Relaxed structures from a DFT study of gaseous (CF3)2CHOH; name: hexafluoroisopropanol

They can include metastable forms and fragments. An ion may have rearranged or come apart. Learned potentials proposed many of the starting structures.

The neutral form of the molecule with SMILES OC(C(F)(F)F)C(F)(F)F (3 C, 6 F, 2 H and 1 O atoms, singlet), relaxed in ωB97X-D3(BJ):
12
pbc="F F F"
O 0.112 1.598 -0.499
C -0.063 0.466 0.296
C -1.281 -0.343 -0.184
F -2.374 0.427 -0.13
F -1.504 -1.426 0.566
F -1.128 -0.74 -1.46
C 1.241 -0.348 0.362
F 1.126 -1.44 1.124
F 1.637 -0.731 -0.864
F 2.211 0.413 0.881
H 0.307 1.321 -1.403
H -0.283 0.803 1.312

The cation of the molecule with SMILES OC(C(F)(F)F)C(F)(F)F (3 C, 6 F, 2 H and 1 O atoms, charge +1, doublet), relaxed in ωB97X-D3(BJ):
12
pbc="F F F"
O 0.172 1.646 -0.327
C -0.302 0.593 0.264
C -1.208 -0.345 -0.571
F -2.44 0.132 -0.482
F -1.169 -1.587 -0.125
F -0.803 -0.304 -1.843
C 1.357 -0.504 0.718
F 0.932 -1.348 1.587
F 1.713 -1.006 -0.413
F 2.142 0.401 1.179
H 0.153 1.581 -1.305
H -0.547 0.741 1.319

The anion of the molecule with SMILES OC(C(F)(F)F)C(F)(F)F (3 C, 6 F, 2 H and 1 O atoms, charge -1, doublet), relaxed in ωB97X-D3(BJ):
12
pbc="F F F"
O -0.677 1.11 -0.651
C -0.191 0.399 0.365
C -0.79 -1.025 0.444
F -2.128 -0.971 0.607
F -0.313 -1.741 1.502
F -0.556 -1.761 -0.653
C 1.349 0.267 0.38
F 1.89 0.018 1.598
F 0.082 0.716 -2.888
F 2.002 1.294 -0.157
H -0.235 0.86 -1.912
H -0.433 0.835 1.364

The neutral form of the molecule with SMILES OC([C](F)F)C(F)(F)F (3 C, 5 F, 2 H and 1 O atoms, doublet), relaxed in ωB97X-D3(BJ):
11
pbc="F F F"
O 0.684 -0.9 1.12
C 0.265 -0.426 -0.133
C 1.049 0.782 -0.592
F 1.146 1.758 0.311
F 2.243 0.509 -1.103
C -1.242 -0.14 -0.133
F -1.93 -1.248 0.161
F -1.56 0.792 0.784
F -1.653 0.297 -1.33
H 0.56 -0.202 1.774
H 0.438 -1.222 -0.859

The cation of the molecule with SMILES OC([C](F)F)C(F)(F)F (3 C, 5 F, 2 H and 1 O atoms, charge +1, singlet), relaxed in ωB97X-D3(BJ):
11
pbc="F F F"
O 0.166 1.617 0.179
C 0.159 0.265 0.409
C 1.408 -0.286 -0.192
F 1.72 -1.488 -0.077
F 2.194 0.418 -0.843
C -1.061 -0.484 -0.26
F -2.163 0.109 0.159
F -0.969 -0.394 -1.583
F -1.056 -1.761 0.101
H -0.568 2.05 0.636
H 0.17 -0.047 1.469

The anion of the molecule with SMILES OC([C](F)F)C(F)(F)F (3 C, 5 F, 2 H and 1 O atoms, charge -1, singlet), relaxed in ωB97X-D3(BJ):
11
pbc="F F F"
O 0.591 -0.86 1.114
C 0.22 -0.364 -0.166
C 0.972 0.894 -0.644
F 1.19 1.604 0.619
F 2.298 0.371 -0.862
C -1.289 -0.137 -0.167
F -1.956 -1.247 0.262
F -1.689 0.866 0.636
F -1.771 0.119 -1.4
H 1.034 -0.103 1.523
H 0.4 -1.143 -0.914

The neutral form of the molecule with SMILES [O]C(C(F)(F)F)C(F)(F)F (3 C, 6 F, 1 H and 1 O atoms, doublet), relaxed in ωB97X-D3(BJ):
11
pbc="F F F"
O -0.446 -0.688 1.62
C -0.098 0.111 0.579
C -1.221 0.192 -0.481
F -1.389 -0.976 -1.108
F -2.369 0.513 0.122
F -0.959 1.131 -1.399
C 1.297 -0.268 0.031
F 1.659 0.522 -0.986
F 1.326 -1.535 -0.388
F 2.201 -0.129 1.007
H -0.001 1.127 1.003

The cation of the molecule with SMILES [O]C(C(F)(F)F)C(F)(F)F (3 C, 6 F, 1 H and 1 O atoms, charge +1, singlet), relaxed in ωB97X-D3(BJ):
11
pbc="F F F"
O 0.06 -1.08 -1.22
C -0.029 -0.286 -0.272
C -1.412 -0.182 0.446
F -2.083 -1.296 0.275
F -1.209 0.065 1.722
F -2.018 0.837 -0.145
C 1.193 0.594 0.145
F 2.118 0.452 -0.801
F 1.636 0.125 1.292
F 0.81 1.843 0.241
H 0.935 -1.071 -1.682

The anion of the molecule with SMILES [O]C(C(F)(F)F)C(F)(F)F (3 C, 6 F, 1 H and 1 O atoms, charge -1, singlet), relaxed in ωB97X-D3(BJ):
11
pbc="F F F"
O -0.442 -0.729 1.644
C -0.117 0.094 0.677
C -1.203 0.166 -0.443
F -1.42 -1.007 -1.072
F -2.386 0.541 0.091
F -0.948 1.079 -1.427
C 1.267 -0.252 0.04
F 1.666 0.593 -0.958
F 1.336 -1.494 -0.479
F 2.234 -0.173 0.981
H 0.015 1.181 0.947

The neutral form of the molecule with SMILES O[C](C(F)(F)F)C(F)(F)F (3 C, 6 F, 1 H and 1 O atoms, doublet), relaxed in ωB97X-D3(BJ):
11
pbc="F F F"
O -0.997 0.618 -1.217
C -0.334 -0.028 -0.249
C -0.815 0.278 1.136
F -0.637 1.575 1.456
F -2.125 0.021 1.257
F -0.152 -0.458 2.037
C 1.067 -0.503 -0.505
F 1.272 -0.554 -1.842
F 2 0.32 0.007
F 1.296 -1.721 -0.008
H -0.575 0.452 -2.071

The anion of the molecule with SMILES O[C](C(F)(F)F)C(F)(F)F (3 C, 6 F, 1 H and 1 O atoms, charge -1, singlet), relaxed in ωB97X-D3(BJ):
11
pbc="F F F"
O -1.008 1.049 -0.823
C -0.393 -0.129 -0.267
C -0.498 -0.09 1.191
F 0.049 1.014 1.851
F -1.805 -0.062 1.611
F 0.077 -1.151 1.814
C 0.946 -0.297 -0.832
F 0.913 -0.407 -2.198
F 1.868 0.738 -0.64
F 1.605 -1.396 -0.378
H -1.755 0.73 -1.329
